Relaxed surfaces of Hf2ReIr (P4/mmm)

Miller indices refer to the conventional cell with roughly a = 4.6 Å, c = 3.3 Å. A slab's termination, or an adsorbate's site, needn't be the most stable one. Unless it was free, the lattice is the bulk crystal's, which may come from another functional.

A (100) slab (6 Hf, 3 Ir and 3 Re atoms), relaxed in r2SCAN with the first 4 atoms held:
12
Lattice="3.306 0 0 0 4.5753 0 0 0 26.4383" pbc="T T F"
Re 0 0 12.075
Hf 1.653 2.288 12.075
Hf 1.653 0 14.363
Ir 0 2.288 14.363
Hf 1.653 2.288 7.478
Re 0 0 7.597
Hf 1.653 0 9.774
Ir 0 2.288 9.792
Re 0 0 16.646
Hf 1.653 2.288 16.683
Ir 0 2.288 18.781
Hf 1.653 0 18.961

A (111) slab (14 Hf, 7 Ir and 7 Re atoms), relaxed in r2SCAN:
28
Lattice="5.6448 0 0 1.9363 5.3023 0 0 0 28.8737" pbc="T T F"
Hf 4.599 1.272 7.507
Hf 2.773 3.884 7.507
Re 5.565 3.892 7.622
Ir 1.814 1.269 7.684
Re 3.686 2.578 9.836
Hf 6.499 2.568 9.802
Hf 4.641 5.224 9.802
Ir 7.463 5.22 9.831
Re 1.761 1.232 12.141
Hf 4.58 1.225 12.126
Hf 2.722 3.882 12.126
Ir 5.547 3.88 12.143
Ir 3.627 2.536 14.437
Hf 6.449 2.536 14.437
Hf 4.595 5.188 14.437
Re 7.417 5.188 14.437
Ir 1.706 1.193 16.731
Hf 4.531 1.191 16.748
Hf 2.673 3.847 16.748
Re 5.492 3.841 16.732
Re 3.567 2.495 19.038
Ir 7.371 5.155 19.043
Hf 6.399 2.505 19.071
Hf 4.548 5.151 19.071
Ir 5.439 3.804 21.189
Re 1.688 1.181 21.252
Hf 4.48 1.189 21.366
Hf 2.654 3.801 21.366

A (101) slab (12 Hf, 6 Ir and 6 Re atoms), relaxed in r2SCAN with the first 8 atoms held:
24
Lattice="4.5753 0 0 0 5.6448 0 0 0 29.7382" pbc="T T F"
Re 0 0.164 12.859
Hf 0 2.986 12.859
Hf 2.288 1.132 14.199
Ir 2.288 3.955 14.199
Re 0 2.1 15.539
Hf 0 4.923 15.539
Ir 2.288 0.246 16.879
Hf 2.288 3.068 16.879
Hf 0 4.693 7.635
Re 0 1.986 7.704
Hf 2.288 2.873 8.8
Ir 2.288 5.628 8.846
Hf 0 1.066 10.172
Re 0 3.876 10.197
Ir 2.288 2.044 11.535
Hf 2.288 4.862 11.498
Hf 0 1.217 18.238
Re 0 4.027 18.234
Ir 2.288 2.134 19.563
Hf 2.288 4.987 19.556
Re 0 0.389 20.905
Hf 0 3.172 20.966
Ir 2.288 4.162 21.984
Hf 2.288 1.279 22.172

A (211) slab (14 Hf, 7 Ir and 7 Re atoms), relaxed in r2SCAN with the first 12 atoms held:
28
Lattice="5.6448 0 0 1.7723 7.0467 0 0 0 26.3092" pbc="T T F"
Hf 2.658 6.114 10.98
Re 5.481 6.114 10.98
Ir 3.627 3.61 11.85
Hf 6.449 3.61 11.85
Re 1.772 1.105 12.72
Hf 4.595 1.105 12.72
Ir 1.69 5.648 13.59
Hf 4.513 5.648 13.59
Hf 2.658 3.143 14.459
Re 5.481 3.143 14.459
Hf 0.804 0.639 15.329
Ir 3.627 0.639 15.329
Hf 0.805 2.084 7.632
Re 3.795 1.977 7.746
Hf 6.401 6.559 8.352
Ir 3.579 6.663 8.557
Hf 4.546 4.138 9.137
Re 1.7 4.067 9.243
Hf 2.739 1.581 10.126
Ir 5.539 1.592 10.15
Re 3.544 5.185 16.166
Hf 6.379 5.172 16.188
Ir 1.815 2.677 17.01
Hf 4.628 2.644 17.127
Re 5.597 0.072 17.86
Hf 2.674 0.176 17.949
Ir 5.32 4.823 18.541
Hf 2.625 4.692 18.671

A (311) slab (16 Hf, 8 Ir and 8 Re atoms), relaxed in r2SCAN:
32
Lattice="5.6448 0 0 -0.164 9.2498 0 0 0 24.2783" pbc="T T F"
Hf 4.628 0.087 7.601
Hf 4.451 4.703 7.599
Re 1.776 4.714 7.718
Ir 1.871 0.019 7.752
Hf 2.633 7.023 8.745
Hf 2.617 2.367 8.769
Re 5.395 6.995 8.807
Ir 5.408 2.389 8.857
Hf 0.878 0.07 10.15
Re 3.725 0.072 10.16
Hf 0.805 4.713 10.154
Ir 3.614 4.709 10.173
Hf 4.585 2.405 11.436
Re 1.772 2.397 11.454
Ir 1.702 7.025 11.475
Hf 4.498 7.016 11.461
Hf 2.755 0.103 12.818
Ir 5.551 0.094 12.804
Hf 2.668 4.713 12.842
Re 5.481 4.721 12.824
Hf 0.804 2.405 14.124
Ir 3.639 2.409 14.106
Hf 0.73 7.048 14.128
Re 3.528 7.046 14.118
Ir 1.845 4.729 15.422
Re 1.858 0.123 15.471
Hf 4.62 0.095 15.533
Hf 4.636 4.751 15.509
Ir 5.382 7.099 16.527
Re 5.477 2.404 16.56
Hf 2.802 2.415 16.679
Hf 2.625 7.031 16.677

A (201) slab (28 Hf, 14 Ir and 14 Re atoms), relaxed in r2SCAN:
56
Lattice="8.0407 0 0 0 9.1507 0 0 0 28.1684" pbc="T T F"
Re 6.014 0.088 7.869
Ir 1.112 6.888 7.897
Hf 6.74 2.549 8.428
Hf 6.618 6.682 8.424
Hf 2.777 4.617 8.527
Hf 2.77 9.092 8.502
Re 8.007 9.144 9.229
Ir 4.082 2.296 9.428
Re 0.078 4.575 9.445
Ir 4.055 6.83 9.475
Hf 1.404 2.286 10.164
Hf 5.422 4.57 10.326
Hf 1.395 6.837 10.378
Hf 5.421 9.148 10.352
Ir 6.796 2.295 11.244
Re 2.751 4.565 11.249
Re 2.698 9.145 11.216
Ir 6.761 6.854 11.275
Hf 0.065 0.003 12.188
Hf 4.09 2.275 12.176
Hf 0.085 4.55 12.216
Hf 4.101 6.862 12.222
Ir 1.424 2.275 13.117
Re 5.447 4.568 13.146
Ir 1.435 6.856 13.185
Re 5.437 9.143 13.154
Hf 6.79 2.277 14.08
Hf 2.786 4.566 14.09
Hf 6.803 6.853 14.088
Hf 2.766 9.142 14.079
Ir 4.118 2.281 14.983
Re 0.116 4.568 15.015
Re 0.105 9.143 15.023
Ir 4.128 6.85 15.051
Hf 1.451 2.286 15.946
Hf 5.487 4.579 15.98
Hf 1.462 6.851 15.992
Hf 5.467 9.126 15.952
Ir 6.832 2.279 16.894
Ir 6.797 6.87 16.924
Re 2.802 9.14 16.919
Re 2.854 4.569 16.952
Hf 4.158 2.261 17.791
Hf 0.132 4.573 17.816
Hf 0.131 9.146 17.842
Hf 4.149 6.861 18.004
Re 5.475 -0.001 18.723
Ir 1.497 2.255 18.693
Ir 1.47 6.871 18.74
Re 5.586 4.569 18.94
Hf 2.775 0.042 19.641
Hf 6.975 2.107 19.744
Hf 2.783 4.517 19.667
Hf 6.853 7.125 19.74
Ir 4.44 2.312 20.271
Re 7.579 4.664 20.3
